Relaxed structures: Pbcn CaNb2O6(010) on R-3c Al2O3(01-12)

1 cell of CaNb2O6(010) on 3 of Al2O3(01-12), with [001] along [01-1-1]; the film is strained by −1.8% and −4.9% in the plane and +3.9% along its normal. The learned potential PET-MAD placed the film on the substrate, for up to three pairs of terminations. DFT then relaxed up to 6 Å on each side of the interface, with the rest of the substrate held and the rest of the film rigid, and the same atoms of each slab alone.

The strained slab of Pbcn CaNb2O6(010) alone (14 Ca, 28 Nb and 84 O atoms), relaxed in r2SCAN+rVV10:
126
Lattice="0 5.1145 0 -14.2472 0 0 0 0 33.6" pbc="T T F"
O -0.384 1.52 6.723
O -11.819 3.613 6.724
O -4.707 0.855 6.957
O -7.495 4.28 6.957
O -9.797 0.944 7.156
O -2.405 4.19 7.157
Ca -6.101 2.567 7.577
Nb -10.892 2.464 7.722
Nb -1.311 2.67 7.721
Ca -13.225 0.009 7.966
Nb -3.689 0.101 8.198
Nb -8.514 5.033 8.198
O -2.551 1.672 8.731
O -9.651 3.461 8.73
O -7.512 1.418 8.834
O -12.081 1.713 8.82
O -0.121 3.419 8.819
O -4.691 3.716 8.835
O -4.733 1.176 9.73
O -7.47 3.957 9.73
O -0.243 0.799 9.937
O -11.959 4.332 9.938
O -9.578 0.798 10.155
O -2.624 4.333 10.154
Nb -8.392 2.447 10.433
Nb -3.81 2.685 10.433
Ca -13.224 2.565 10.676
Ca -6.101 0.008 11.088
Nb -1.335 0.215 11.216
Nb -10.866 4.915 11.216
O -2.485 1.846 11.552
O -9.717 3.284 11.553
O -7.304 1.832 11.695
O -4.897 3.3 11.696
O -11.853 1.264 11.936
O -0.348 3.867 11.936
O -0.348 1.306 12.724
O -11.853 3.826 12.725
O -4.863 0.781 12.915
O -7.342 4.347 12.913
O -9.757 0.657 13.148
O -2.446 4.472 13.144
Nb -10.891 2.333 13.42
Nb -1.312 2.797 13.418
Ca -6.1 2.567 13.628
Ca -13.224 0.009 14.017
Nb -3.775 0.252 14.215
Nb -8.425 4.875 14.217
O -2.65 1.923 14.492
O -9.549 3.2 14.493
O -11.988 1.803 14.714
O -0.219 3.329 14.716
O -7.455 1.249 14.917
O -4.747 3.882 14.92
O -4.745 1.324 15.7
O -7.458 3.807 15.701
O -0.218 0.772 15.903
O -11.984 4.359 15.905
O -9.549 0.645 16.125
O -2.649 4.481 16.124
Nb -8.427 2.318 16.4
Nb -3.774 2.81 16.401
Ca -13.225 2.568 16.603
Ca -6.099 0.009 16.989
Nb -1.312 0.239 17.199
Nb -10.888 4.89 17.2
O -2.446 1.914 17.473
O -9.756 3.215 17.472
O -7.343 1.789 17.703
O -4.86 3.338 17.704
O -11.851 1.269 17.892
O -0.347 3.865 17.895
O -0.348 1.306 18.686
O -11.853 3.826 18.687
O -4.863 0.781 18.877
O -7.342 4.347 18.875
O -9.757 0.657 19.11
O -2.446 4.472 19.106
Nb -10.891 2.333 19.382
Nb -1.312 2.797 19.381
Ca -6.1 2.567 19.59
Ca -13.224 0.009 19.979
Nb -3.775 0.252 20.177
Nb -8.425 4.875 20.179
O -2.65 1.923 20.454
O -9.549 3.2 20.455
O -11.988 1.803 20.677
O -0.219 3.329 20.678
O -7.455 1.249 20.879
O -4.747 3.882 20.882
O -4.739 1.324 21.657
O -7.46 3.805 21.655
O -0.178 0.739 21.89
O -12.022 4.388 21.887
O -9.591 0.703 22.04
O -2.604 4.425 22.038
Nb -8.443 2.346 22.38
Nb -3.755 2.782 22.379
Ca -13.227 2.566 22.521
Ca -6.098 0.005 22.926
Nb -10.927 4.994 23.147
Nb -1.275 0.137 23.15
O -2.455 1.793 23.436
O -9.741 3.341 23.435
O -7.353 1.777 23.663
O -4.844 3.345 23.666
O -11.858 1.374 23.864
O -0.339 3.761 23.873
O -0.385 1.181 24.736
O -11.815 3.952 24.732
O -4.963 0.856 24.795
O -7.238 4.265 24.792
O -9.68 0.891 24.861
O -2.52 4.244 24.86
Nb -10.819 2.461 25.389
Nb -1.387 2.668 25.39
Ca -6.1 2.563 25.641
Nb -3.758 0.114 25.882
Nb -8.444 5.011 25.877
Ca -13.228 0.003 25.965
O -2.654 1.626 26.445
O -9.552 3.505 26.446
O -11.851 1.72 26.623
O -0.367 3.414 26.633
O -7.524 1.053 26.876
O -4.677 4.072 26.881
